Relaxed surfaces of Zr3Se (P42/n)

Miller indices refer to the conventional cell with roughly a = 11.0 Å, c = 5.5 Å. A slab's termination, or an adsorbate's site, needn't be the most stable one. Unless it was free, the lattice is the bulk crystal's, which may come from another functional.

A (110) slab with Se8Zr2 beyond the crystal's formula (32 Se and 74 Zr atoms), relaxed in r2SCAN:
106
Lattice="10.9973 0 0 0 15.4867 0 0 0 27.5646" pbc="T T F"
Zr 1.589 4.216 7.95
Se 3.048 6.503 7.91
Se 8.474 6.526 8.015
Se 7.966 14.241 8.01
Se 2.476 14.273 7.987
Se 0.026 1.951 8.527
Se 5.549 1.81 8.578
Se 5.483 9.643 8.59
Se 10.986 9.705 8.569
Zr 0.172 6.812 8.717
Zr 5.773 6.786 8.723
Zr 5.219 14.498 8.726
Zr 10.756 14.52 8.729
Zr 2.748 1.333 9.073
Zr 8.281 1.312 9.123
Zr 4.169 4.099 9.143
Zr 9.565 4.214 9.139
Zr 2.732 9.039 9.105
Zr 8.239 9.063 9.125
Zr 1.466 11.956 9.146
Zr 6.96 11.939 9.156
Zr 4.28 11.347 10.623
Zr 9.783 11.349 10.625
Zr 1.186 3.635 10.749
Zr 6.698 3.597 10.669
Zr 2.548 6.46 10.728
Zr 2.964 14.273 10.823
Zr 8.469 14.266 10.841
Zr 8.015 6.533 10.854
Zr 5.252 0.854 11.207
Zr 10.759 0.863 11.16
Se 5.238 5.836 11.21
Se 10.712 5.861 11.24
Zr 0.247 8.611 11.171
Zr 5.736 8.594 11.193
Se 0.263 13.553 11.201
Se 5.758 13.559 11.204
Se 2.484 1.335 11.82
Se 7.982 1.323 11.825
Se 3.007 9.036 11.806
Se 8.522 9.08 11.827
Zr 9.284 3.754 12.316
Zr 1.696 11.473 12.319
Zr 7.185 11.483 12.321
Zr 3.837 3.746 12.365
Zr 4.016 6.949 13.511
Zr 9.521 6.96 13.532
Zr 1.47 14.701 13.512
Zr 6.966 14.701 13.532
Zr 6.572 5.324 13.628
Zr 4.417 13.066 13.614
Zr 9.92 13.06 13.624
Zr 1.071 5.341 13.652
Zr 6.576 2.427 13.941
Zr 4.428 10.146 13.913
Zr 9.924 10.163 13.937
Zr 9.53 0.786 14.033
Zr 1.082 2.421 13.951
Zr 6.975 8.526 14.032
Zr 4.028 0.786 14.053
Zr 1.482 8.538 14.054
Zr 3.803 4.014 15.246
Zr 9.311 4.004 15.244
Zr 1.662 11.741 15.2
Zr 7.212 11.732 15.249
Se 7.974 6.407 15.738
Se 3.014 14.151 15.744
Se 8.514 14.164 15.739
Se 2.491 6.45 15.758
Se 5.784 9.626 16.325
Se 5.236 1.934 16.364
Se 10.738 1.928 16.36
Zr 5.251 6.875 16.394
Zr 10.76 6.892 16.372
Se 0.261 9.65 16.355
Zr 0.247 14.633 16.358
Zr 5.737 14.623 16.405
Zr 2.535 1.214 16.741
Zr 8.027 1.221 16.723
Zr 8.481 8.954 16.711
Zr 2.95 9.027 16.836
Zr 4.313 11.852 16.816
Zr 1.219 4.139 16.941
Zr 6.713 4.138 16.94
Zr 9.798 11.89 16.896
Zr 4.033 3.531 18.419
Zr 9.536 3.547 18.408
Zr 8.257 6.424 18.44
Zr 6.931 11.273 18.425
Zr 1.33 11.388 18.421
Zr 8.215 14.175 18.442
Zr 2.766 6.448 18.46
Zr 2.751 14.153 18.492
Zr 0.28 0.989 18.839
Zr 5.74 0.967 18.835
Zr 5.326 8.675 18.847
Zr 10.723 8.701 18.842
Se 0.016 5.844 18.974
Se 5.51 5.782 18.996
Se 5.473 13.536 19.037
Se 10.947 13.676 18.987
Se 8.022 8.961 19.549
Se 3.023 1.214 19.578
Se 8.53 1.246 19.554
Zr 3.91 11.27 19.615
Se 2.451 8.983 19.655

A (110) slab with Se6 beyond the crystal's formula (32 Se and 78 Zr atoms), relaxed in r2SCAN:
110
Lattice="10.9973 0 0 0 15.4867 0 0 0 27.5646" pbc="T T F"
Zr 7.071 4.211 7.94
Se 8.521 6.51 7.903
Zr 3.962 11.923 7.902
Zr 9.462 11.889 7.887
Se 2.535 14.234 7.92
Se 8.058 14.255 7.928
Se 2.954 6.528 8.013
Se 0.065 1.846 8.537
Se 5.529 1.957 8.509
Se 5.465 9.647 8.497
Se 10.958 9.593 8.482
Zr 0.256 6.741 8.734
Zr 5.659 6.785 8.717
Zr 5.343 14.54 8.72
Zr 10.824 14.505 8.734
Zr 2.796 1.305 9.11
Zr 8.255 1.33 9.054
Zr 9.676 4.093 9.127
Zr 4.052 4.203 9.14
Zr 2.762 9.09 9.066
Zr 8.239 9.064 9.057
Zr 1.355 11.841 9.163
Zr 6.877 11.863 9.177
Zr 1.217 3.596 10.666
Zr 6.695 3.635 10.74
Zr 8.037 6.458 10.727
Zr 4.306 11.386 10.754
Zr 9.79 11.378 10.754
Zr 2.99 14.222 10.757
Zr 8.495 14.232 10.768
Zr 2.498 6.536 10.855
Zr 5.272 0.874 11.155
Zr 10.768 0.86 11.177
Se 10.73 5.825 11.206
Se 5.201 5.853 11.234
Zr 0.224 8.606 11.159
Zr 5.737 8.615 11.159
Se 0.301 13.597 11.246
Se 5.801 13.61 11.243
Se 2.5 1.293 11.806
Se 8 1.317 11.796
Se 8.497 9.041 11.8
Se 3.013 9.083 11.81
Zr 3.793 3.729 12.31
Zr 9.345 3.724 12.347
Zr 1.686 11.49 12.362
Zr 7.192 11.48 12.366
Zr 4.031 6.964 13.544
Zr 9.521 6.953 13.518
Zr 1.479 14.701 13.532
Zr 6.978 14.705 13.526
Zr 1.085 5.322 13.621
Zr 6.58 5.342 13.637
Zr 4.421 13.079 13.656
Zr 9.915 13.08 13.651
Zr 1.077 2.407 13.909
Zr 6.581 2.407 13.914
Zr 9.916 10.145 13.928
Zr 4.414 10.165 13.944
Zr 4.02 0.785 14.033
Zr 9.518 0.782 14.039
Zr 1.468 8.523 14.021
Zr 6.975 8.534 14.047
Zr 3.812 3.997 15.202
Zr 9.304 4.007 15.199
Zr 7.151 11.763 15.218
Zr 1.706 11.757 15.255
Se 2.486 6.403 15.755
Se 7.999 6.445 15.765
Se 2.999 14.194 15.759
Se 8.496 14.17 15.768
Se 5.198 1.889 16.319
Se 10.695 1.877 16.322
Se 0.298 9.634 16.331
Zr 5.275 6.881 16.406
Zr 10.759 6.872 16.406
Se 5.766 9.661 16.359
Zr 0.226 14.613 16.409
Zr 5.728 14.627 16.387
Zr 3.001 8.95 16.709
Zr 2.509 1.265 16.808
Zr 8.001 1.255 16.796
Zr 1.193 4.1 16.81
Zr 6.706 4.109 16.81
Zr 8.459 9.029 16.838
Zr 9.801 11.851 16.824
Zr 4.281 11.89 16.899
Zr 4.143 3.646 18.401
Zr 9.619 3.624 18.388
Zr 1.447 11.284 18.425
Zr 6.82 11.393 18.437
Zr 2.736 6.396 18.498
Zr 8.257 6.423 18.507
Zr 2.703 14.181 18.455
Zr 8.241 14.157 18.511
Zr 0.155 0.947 18.844
Zr 5.672 0.982 18.83
Zr 5.242 8.746 18.83
Zr 10.837 8.702 18.848
Se 5.433 13.641 19.028
Se 0.034 5.84 19.068
Se 5.538 5.894 19.082
Se 10.967 13.529 19.056
Se 8.438 1.231 19.637
Se 2.963 1.253 19.645
Se 2.545 8.959 19.552
Zr 9.425 11.276 19.624
Zr 1.536 3.564 19.662
Zr 7.034 3.597 19.677
Se 7.975 8.976 19.661

A (110) slab with Se4Zr2 beyond the crystal's formula (16 Se and 38 Zr atoms), relaxed in r2SCAN:
54
Lattice="5.4987 0 0 0 15.4867 0 0 0 27.5646" pbc="T T F"
Zr 1.544 4.173 7.908
Se 2.955 6.508 7.921
Se 2.494 14.26 7.997
Se 0.033 1.875 8.501
Se 5.482 9.686 8.557
Zr 0.168 6.801 8.726
Zr 5.263 14.503 8.733
Zr 2.749 1.333 9.072
Zr 2.723 9.043 9.105
Zr 1.46 11.948 9.144
Zr 4.137 4.119 9.164
Zr 4.275 11.351 10.615
Zr 1.195 3.64 10.761
Zr 2.514 6.484 10.758
Zr 2.976 14.274 10.831
Zr 5.264 0.864 11.167
Se 5.201 5.868 11.247
Zr 0.23 8.613 11.167
Se 0.267 13.553 11.198
Se 2.487 1.336 11.818
Se 3.005 9.048 11.806
Zr 1.684 11.466 12.312
Zr 3.811 3.754 12.37
Zr 4.016 6.959 13.528
Zr 1.465 14.702 13.528
Zr 4.411 13.065 13.605
Zr 1.073 5.34 13.657
Zr 4.425 10.147 13.908
Zr 4.033 0.785 14.037
Zr 1.087 2.422 13.959
Zr 1.482 8.528 14.037
Zr 1.688 11.732 15.194
Zr 3.814 4.02 15.253
Se 3.011 14.151 15.746
Se 2.494 6.439 15.759
Se 0.298 9.618 16.318
Se 5.231 1.934 16.366
Zr 5.268 6.874 16.398
Zr 0.234 14.623 16.397
Zr 2.522 1.213 16.734
Zr 2.985 9.003 16.807
Zr 4.304 11.846 16.803
Zr 1.224 4.136 16.95
Zr 4.038 3.539 18.421
Zr 1.361 11.368 18.4
Zr 2.776 6.444 18.46
Zr 2.75 14.153 18.492
Zr 0.236 0.984 18.832
Zr 5.331 8.686 18.839
Se 0.017 5.801 19.007
Se 5.466 13.612 19.063
Se 3.004 1.227 19.568
Se 2.544 8.979 19.643
Zr 3.955 11.314 19.656

A (110) slab with Se3Zr beyond the crystal's formula (16 Se and 40 Zr atoms), relaxed in r2SCAN:
56
Lattice="5.4987 0 0 0 15.4867 0 0 0 27.5646" pbc="T T F"
Zr 1.539 4.15 7.88
Se 2.954 6.489 7.919
Zr 3.959 11.893 7.88
Se 2.545 14.232 7.919
Se 0.042 1.873 8.479
Se 5.456 9.616 8.479
Zr 0.177 6.755 8.724
Zr 5.321 14.498 8.724
Zr 2.755 1.315 9.046
Zr 2.744 9.058 9.046
Zr 4.13 4.096 9.175
Zr 1.368 11.84 9.175
Zr 1.21 3.633 10.745
Zr 4.288 11.377 10.745
Zr 2.505 6.484 10.762
Zr 2.994 14.227 10.762
Zr 5.278 0.867 11.154
Se 5.199 5.854 11.24
Zr 0.221 8.61 11.154
Se 0.3 13.597 11.24
Se 2.503 1.308 11.794
Se 2.996 9.052 11.794
Zr 3.816 3.73 12.357
Zr 1.682 11.473 12.357
Zr 4.025 6.962 13.531
Zr 1.473 14.705 13.531
Zr 1.093 5.34 13.644
Zr 4.406 13.083 13.644
Zr 1.093 2.404 13.921
Zr 4.406 10.147 13.921
Zr 4.025 0.782 14.034
Zr 1.473 8.525 14.034
Zr 3.816 4.014 15.208
Zr 1.682 11.757 15.208
Se 2.503 6.435 15.77
Se 2.996 14.178 15.77
Se 5.199 1.889 16.325
Se 0.3 9.633 16.325
Zr 5.278 6.877 16.411
Zr 0.221 14.62 16.411
Zr 2.505 1.259 16.802
Zr 1.21 4.11 16.819
Zr 2.994 9.003 16.802
Zr 4.288 11.853 16.819
Zr 4.13 3.647 18.39
Zr 1.368 11.39 18.39
Zr 2.755 6.429 18.518
Zr 2.744 14.172 18.518
Zr 0.177 0.988 18.841
Zr 5.321 8.732 18.841
Se 0.042 5.871 19.086
Se 5.456 13.614 19.086
Se 2.954 1.255 19.645
Se 2.545 8.998 19.645
Zr 1.539 3.594 19.685
Zr 3.959 11.337 19.685

A (110) slab with Se6 beyond the crystal's formula (32 Se and 78 Zr atoms), relaxed in r2SCAN:
110
Lattice="5.4987 0 0 0 30.9734 0 0 0 27.5646" pbc="T T F"
Zr 1.523 4.17 7.888
Se 2.933 6.509 7.936
Zr 3.926 11.915 7.896
Se 2.521 14.239 7.926
Zr 3.993 27.383 7.892
Se 2.568 29.731 7.916
Se 3.031 21.991 7.978
Se 0.04 1.887 8.484
Se 5.417 9.631 8.499
Se 0.008 25.089 8.481
Se 0.016 17.417 8.555
Zr 0.153 6.773 8.742
Zr 5.31 14.529 8.73
Zr 0.264 22.233 8.713
Zr 5.344 30.002 8.722
Zr 2.751 1.325 9.047
Zr 2.788 24.552 9.043
Zr 2.709 9.073 9.076
Zr 2.775 16.775 9.104
Zr 4.049 19.681 9.138
Zr 4.116 4.109 9.182
Zr 1.337 11.853 9.177
Zr 1.394 27.335 9.164
Zr 1.238 19.085 10.608
Zr 1.197 3.643 10.749
Zr 4.317 26.873 10.746
Zr 2.484 6.495 10.776
Zr 4.275 11.377 10.762
Zr 2.972 14.223 10.765
Zr 2.543 22.008 10.813
Zr 3.009 29.72 10.754
Zr 0.249 24.086 11.147
Zr 5.274 0.874 11.156
Zr 0.205 8.62 11.175
Se 0.282 13.602 11.25
Zr 5.272 16.351 11.165
Se 5.251 21.289 11.183
Se 0.318 29.096 11.237
Se 5.177 5.863 11.254
Se 2.497 1.314 11.794
Se 2.979 9.06 11.824
Se 2.499 16.787 11.807
Se 3.029 24.559 11.79
Zr 3.83 19.208 12.306
Zr 3.803 3.732 12.365
Zr 1.67 11.487 12.376
Zr 1.702 26.972 12.353
Zr 4.004 6.969 13.549
Zr 1.477 14.702 13.528
Zr 4.054 22.438 13.509
Zr 1.479 30.193 13.532
Zr 1.069 5.335 13.646
Zr 1.109 20.813 13.601
Zr 4.418 28.574 13.64
Zr 4.415 13.079 13.661
Zr 1.08 2.399 13.924
Zr 1.084 17.894 13.903
Zr 4.429 25.638 13.918
Zr 4.019 0.78 14.033
Zr 4.39 10.161 13.963
Zr 4.022 16.272 14.036
Zr 1.495 24.004 14.015
Zr 1.444 8.536 14.055
Zr 3.797 4.001 15.212
Zr 3.829 19.487 15.189
Zr 1.696 27.241 15.199
Zr 1.669 11.765 15.259
Se 2.519 21.914 15.74
Se 2.47 6.414 15.775
Se 3 14.186 15.758
Se 3.002 29.66 15.771
Se 5.181 1.878 16.328
Se 5.216 17.372 16.315
Se 0.321 25.111 16.311
Zr 5.249 6.888 16.418
Se 0.247 9.684 16.381
Zr 0.227 14.623 16.399
Zr 5.294 22.353 16.389
Zr 0.225 30.1 16.408
Zr 2.49 1.254 16.81
Zr 1.182 4.101 16.818
Zr 2.956 8.965 16.752
Zr 2.526 16.75 16.799
Zr 1.224 19.596 16.803
Zr 3.015 24.479 16.788
Zr 4.301 27.33 16.815
Zr 4.261 11.889 16.957
Zr 4.104 3.638 18.401
Zr 1.45 11.292 18.426
Zr 4.162 19.12 18.388
Zr 1.382 26.865 18.383
Zr 2.711 6.422 18.521
Zr 2.723 14.198 18.46
Zr 2.79 21.9 18.489
Zr 2.748 29.648 18.518
Zr 0.154 0.971 18.843
Zr 0.189 16.444 18.835
Zr 5.346 24.201 18.823
Zr 5.235 8.741 18.852
Se 5.483 13.556 19.009
Se 5.49 5.884 19.084
Se 0.082 21.343 19.065
Se 5.459 29.087 19.081
Se 2.931 1.242 19.648
Se 2.467 8.983 19.587
Se 2.978 16.735 19.639
Se 2.566 24.465 19.629
Zr 1.505 3.591 19.672
Zr 1.572 19.059 19.669
Zr 3.975 26.804 19.677

A (110) slab with Se7Zr beyond the crystal's formula (32 Se and 76 Zr atoms), relaxed in r2SCAN:
108
Lattice="5.4987 0 0 0 30.9734 0 0 0 27.5646" pbc="T T F"
Zr 1.486 19.642 7.907
Se 2.897 21.996 7.927
Zr 3.911 27.405 7.891
Se 2.513 29.731 7.923
Se 3.098 6.507 7.986
Se 2.491 14.264 7.989
Se 5.489 17.349 8.501
Se 5.397 25.121 8.494
Se 0.023 1.938 8.56
Se 0.046 9.65 8.588
Zr 0.33 6.789 8.716
Zr 5.258 14.489 8.733
Zr 0.118 22.265 8.733
Zr 5.3 30.02 8.728
Zr 2.785 1.291 9.105
Zr 4.07 4.207 9.148
Zr 2.796 9.036 9.106
Zr 2.714 16.817 9.07
Zr 2.688 24.563 9.068
Zr 1.507 11.943 9.155
Zr 4.09 19.597 9.175
Zr 1.321 27.343 9.17
Zr 1.263 3.599 10.606
Zr 4.323 11.343 10.616
Zr 2.59 6.525 10.83
Zr 2.99 14.273 10.826
Zr 1.162 19.134 10.765
Zr 2.456 21.979 10.762
Zr 4.258 26.867 10.755
Zr 2.963 29.711 10.763
Zr 5.281 0.867 11.167
Se 5.291 5.81 11.192
Zr 0.285 8.591 11.188
Se 0.288 13.556 11.201
Zr 5.253 16.346 11.171
Se 5.15 21.355 11.246
Zr 0.184 24.109 11.167
Se 0.272 29.089 11.247
Se 2.51 1.305 11.808
Se 3.058 9.069 11.812
Se 2.469 16.821 11.817
Se 2.959 24.546 11.815
Zr 3.853 3.729 12.313
Zr 1.723 11.478 12.32
Zr 3.777 19.236 12.373
Zr 1.653 26.973 12.369
Zr 4.08 6.953 13.52
Zr 1.475 14.7 13.528
Zr 3.971 22.45 13.532
Zr 1.473 30.188 13.525
Zr 1.129 5.325 13.615
Zr 4.429 13.072 13.605
Zr 1.03 20.823 13.645
Zr 4.405 28.566 13.661
Zr 1.093 2.408 13.903
Zr 4.468 10.151 13.919
Zr 4.369 25.648 13.95
Zr 4.026 0.785 14.039
Zr 1.528 8.523 14.033
Zr 4.024 16.274 14.037
Zr 1.069 17.901 13.96
Zr 1.419 24.02 14.045
Zr 3.846 4 15.196
Zr 1.721 11.737 15.192
Zr 3.776 19.495 15.245
Zr 1.646 27.244 15.252
Se 3.029 14.152 15.748
Se 2.539 6.428 15.75
Se 2.44 21.905 15.752
Se 2.989 29.668 15.757
Se 5.226 1.884 16.318
Se 0.349 9.618 16.319
Zr 5.314 6.864 16.397
Zr 0.246 14.628 16.394
Se 5.211 17.418 16.364
Zr 5.214 22.382 16.376
Se 0.208 25.164 16.373
Zr 0.218 30.106 16.398
Zr 2.508 16.701 16.738
Zr 2.909 24.449 16.735
Zr 2.535 1.262 16.802
Zr 1.241 4.107 16.809
Zr 3.043 8.995 16.803
Zr 4.336 11.84 16.8
Zr 1.176 19.63 16.949
Zr 4.236 27.375 16.959
Zr 4.178 3.631 18.395
Zr 1.409 11.376 18.39
Zr 3.992 19.03 18.41
Zr 1.429 26.766 18.417
Zr 2.81 6.41 18.497
Zr 2.785 14.157 18.494
Zr 2.703 21.937 18.458
Zr 2.714 29.682 18.459
Zr 0.198 0.953 18.837
Zr 5.38 8.709 18.832
Zr 0.241 16.485 18.832
Zr 5.169 24.184 18.849
Se 5.453 21.323 18.976
Se 5.476 29.035 19.005
Se 0.102 5.852 19.071
Se 0.009 13.625 19.063
Se 2.986 1.243 19.641
Se 2.602 8.977 19.638
Se 3.008 16.71 19.576
Se 2.4 24.467 19.578
Zr 1.587 3.569 19.674
Zr 4.012 11.331 19.657

A (110) slab with Se8Zr2 beyond the crystal's formula (32 Se and 74 Zr atoms), relaxed in r2SCAN:
106
Lattice="5.4987 0 0 0 30.9734 0 0 0 27.5646" pbc="T T F"
Zr 1.53 4.179 7.909
Se 2.934 6.519 7.931
Se 2.443 14.249 7.999
Se 3.067 21.989 7.986
Se 2.504 29.751 7.994
Se 0.027 1.875 8.501
Se 5.452 9.692 8.572
Se 0.013 17.401 8.597
Se 0.021 25.136 8.584
Zr 0.15 6.809 8.735
Zr 5.211 14.546 8.724
Zr 0.298 22.271 8.716
Zr 5.273 29.982 8.733
Zr 2.745 1.335 9.073
Zr 2.695 9.055 9.126
Zr 2.761 16.787 9.124
Zr 2.769 24.522 9.105
Zr 1.493 27.431 9.148
Zr 4.125 4.123 9.165
Zr 1.435 11.955 9.152
Zr 4.044 19.69 9.157
Zr 4.253 11.352 10.626
Zr 1.226 19.086 10.623
Zr 4.311 26.832 10.611
Zr 1.183 3.644 10.761
Zr 2.493 6.489 10.763
Zr 2.948 14.272 10.834
Zr 2.564 22.009 10.826
Zr 2.988 29.759 10.828
Zr 5.261 0.861 11.166
Zr 0.21 8.617 11.182
Se 0.239 13.559 11.199
Zr 5.253 16.345 11.198
Se 5.266 21.3 11.195
Zr 0.268 24.079 11.185
Se 0.282 29.042 11.201
Se 5.18 5.872 11.252
Se 2.481 1.334 11.816
Se 2.985 9.053 11.829
Se 2.482 16.815 11.834
Se 3.043 24.554 11.81
Zr 1.669 11.478 12.322
Zr 3.818 19.234 12.327
Zr 1.712 26.964 12.317
Zr 3.795 3.753 12.372
Zr 3.99 6.964 13.533
Zr 1.466 14.699 13.516
Zr 4.053 22.435 13.51
Zr 1.47 30.187 13.528
Zr 4.414 13.061 13.619
Zr 1.101 20.813 13.624
Zr 4.421 28.556 13.606
Zr 1.047 5.336 13.653
Zr 4.398 10.161 13.941
Zr 1.085 17.912 13.946
Zr 4.452 25.637 13.912
Zr 4.028 0.786 14.037
Zr 1.078 2.417 13.959
Zr 4.033 16.275 14.048
Zr 1.509 24.009 14.032
Zr 1.445 8.539 14.055
Zr 3.786 4.009 15.248
Zr 1.681 11.74 15.238
Zr 3.83 19.495 15.243
Zr 1.704 27.221 15.193
Se 3.016 14.158 15.731
Se 2.514 21.921 15.736
Se 3.018 29.639 15.748
Se 2.455 6.419 15.754
Se 0.319 25.102 16.312
Se 5.216 1.931 16.364
Zr 5.231 6.895 16.379
Se 0.233 9.674 16.369
Zr 0.245 14.628 16.366
Se 5.259 17.414 16.366
Zr 5.288 22.357 16.383
Zr 0.238 30.113 16.398
Zr 2.511 1.214 16.736
Zr 2.935 8.964 16.739
Zr 2.551 16.702 16.73
Zr 3.006 24.484 16.802
Zr 4.316 27.329 16.804
Zr 4.273 11.888 16.942
Zr 1.246 19.622 16.938
Zr 1.188 4.142 16.953
Zr 4.006 3.543 18.416
Zr 1.455 11.284 18.408
Zr 2.738 14.187 18.441
Zr 4.064 19.018 18.413
Zr 2.804 21.918 18.438
Zr 1.374 26.85 18.4
Zr 2.729 6.451 18.459
Zr 2.753 29.638 18.492
Zr 0.226 0.992 18.832
Zr 5.201 8.702 18.849
Zr 0.288 16.428 18.841
Zr 5.349 24.164 18.83
Se 5.478 5.838 18.981
Se 5.485 13.573 18.967
Se 0.046 21.281 18.993
Se 5.471 29.098 19.063
Se 2.995 1.223 19.571
Se 2.431 8.984 19.579
Se 3.056 16.724 19.565
Se 2.564 24.454 19.634
Zr 3.969 26.795 19.655

A (110) slab with Se4 beyond the crystal's formula (16 Se and 36 Zr atoms), relaxed in r2SCAN:
52
Lattice="5.4987 0 0 0 15.4867 0 0 0 26.5122" pbc="T T F"
Se 2.452 6.512 7.471
Se 3.047 14.255 7.471
Se 5.49 1.913 8.072
Se 0.008 9.656 8.072
Zr 5.222 6.796 8.196
Zr 0.277 14.539 8.196
Zr 2.742 1.303 8.599
Zr 1.467 4.21 8.629
Zr 2.757 9.046 8.599
Zr 4.032 11.953 8.629
Zr 4.289 3.603 10.094
Zr 1.21 11.346 10.094
Zr 2.958 6.528 10.306
Zr 2.54 14.271 10.306
Zr 0.25 0.853 10.673
Se 0.254 5.817 10.675
Zr 5.249 8.597 10.673
Se 5.244 13.561 10.675
Se 3.025 1.329 11.306
Se 2.474 9.072 11.306
Zr 1.699 3.746 11.799
Zr 3.8 11.489 11.799
Zr 1.472 6.953 12.988
Zr 4.026 14.696 12.988
Zr 4.423 5.321 13.092
Zr 1.076 13.065 13.092
Zr 4.423 2.422 13.42
Zr 1.076 10.165 13.42
Zr 1.472 0.79 13.524
Zr 4.026 8.534 13.524
Zr 1.699 3.998 14.714
Zr 3.8 11.741 14.714
Se 3.025 6.415 15.206
Se 2.474 14.158 15.206
Se 0.254 1.926 15.837
Zr 0.25 6.89 15.839
Se 5.244 9.669 15.837
Zr 5.249 14.633 15.839
Zr 2.958 1.216 16.206
Zr 2.54 8.959 16.206
Zr 4.289 4.141 16.418
Zr 1.21 11.884 16.418
Zr 1.467 3.534 17.884
Zr 2.742 6.441 17.913
Zr 4.032 11.277 17.884
Zr 2.757 14.184 17.913
Zr 5.222 0.948 18.316
Zr 0.277 8.691 18.316
Se 5.49 5.83 18.44
Se 0.008 13.574 18.44
Se 2.452 1.232 19.042
Se 3.047 8.975 19.042

A (110) slab with Se8 beyond the crystal's formula (32 Se and 72 Zr atoms), relaxed in r2SCAN:
104
Lattice="10.9973 0 0 0 15.4867 0 0 0 27.5646" pbc="T T F"
Zr 1.595 4.208 7.933
Se 2.868 6.573 7.931
Se 2.487 14.247 8.018
Se 7.97 14.251 8.01
Se 8.495 6.446 8.106
Se 0.055 1.927 8.513
Se 5.552 1.888 8.613
Se 5.472 9.674 8.61
Se 10.924 9.688 8.58
Zr 0.138 6.82 8.741
Zr 5.244 14.53 8.74
Zr 10.752 14.511 8.731
Zr 2.778 1.316 9.078
Zr 8.292 1.327 9.132
Zr 4.083 4.171 9.139
Zr 9.618 4.194 9.14
Zr 8.24 8.993 9.111
Zr 2.653 9.095 9.11
Zr 1.418 11.937 9.142
Zr 6.925 11.955 9.151
Zr 9.736 11.361 10.618
Zr 6.685 3.56 10.719
Zr 4.282 11.346 10.667
Zr 1.219 3.631 10.755
Zr 2.503 6.481 10.755
Zr 2.959 14.261 10.837
Zr 8.458 14.27 10.839
Zr 8.065 6.534 10.878
Se 5.29 5.904 11.066
Zr 5.782 8.662 11.14
Zr 5.257 0.834 11.228
Zr 10.778 0.864 11.157
Zr 0.223 8.625 11.184
Se 0.246 13.544 11.203
Se 5.754 13.566 11.215
Se 10.719 5.858 11.261
Se 2.502 1.34 11.824
Se 7.991 1.321 11.826
Se 3.006 9.035 11.802
Se 8.516 9.068 11.827
Zr 9.291 3.747 12.313
Zr 3.865 3.799 12.333
Zr 1.67 11.458 12.321
Zr 7.155 11.47 12.327
Zr 4.027 6.947 13.507
Zr 1.465 14.696 13.508
Zr 6.962 14.701 13.538
Zr 6.571 5.32 13.614
Zr 9.534 6.963 13.562
Zr 4.404 13.066 13.618
Zr 9.907 13.05 13.63
Zr 1.09 5.338 13.666
Zr 1.094 2.421 13.947
Zr 6.589 2.436 13.934
Zr 4.409 10.148 13.899
Zr 9.534 0.785 14.027
Zr 6.962 8.523 14.002
Zr 9.925 10.166 13.951
Zr 4.034 0.791 14.057
Zr 1.472 8.54 14.057
Zr 3.828 4.029 15.244
Zr 9.341 4.017 15.238
Zr 1.634 11.688 15.231
Zr 7.205 11.74 15.252
Se 7.98 6.419 15.737
Se 2.997 14.147 15.74
Se 8.505 14.166 15.739
Se 2.492 6.451 15.763
Se 10.742 1.921 16.349
Se 5.777 9.629 16.303
Zr 0.242 14.652 16.337
Se 5.253 1.943 16.361
Zr 10.714 6.824 16.425
Zr 5.276 6.862 16.381
Zr 5.718 14.623 16.408
Se 0.209 9.582 16.498
Zr 2.54 1.225 16.728
Zr 8.038 1.216 16.725
Zr 8.431 8.952 16.687
Zr 2.995 9.006 16.81
Zr 4.279 11.855 16.81
Zr 9.811 11.927 16.846
Zr 1.216 4.141 16.898
Zr 6.76 4.126 16.946
Zr 4.081 3.55 18.423
Zr 9.571 3.531 18.414
Zr 1.416 11.316 18.426
Zr 6.878 11.293 18.424
Zr 8.204 14.16 18.433
Zr 2.846 6.392 18.454
Zr 8.256 6.494 18.454
Zr 2.721 14.171 18.487
Zr 0.255 0.957 18.824
Zr 5.744 0.976 18.833
Zr 5.36 8.666 18.823
Se 0.027 5.813 18.955
Se 5.572 5.799 18.984
Se 10.944 13.599 18.951
Se 5.444 13.56 19.052
Se 3.012 1.239 19.546
Se 8.001 9.041 19.459
Se 8.526 1.236 19.555
Se 2.631 8.913 19.634
Zr 3.904 11.279 19.632
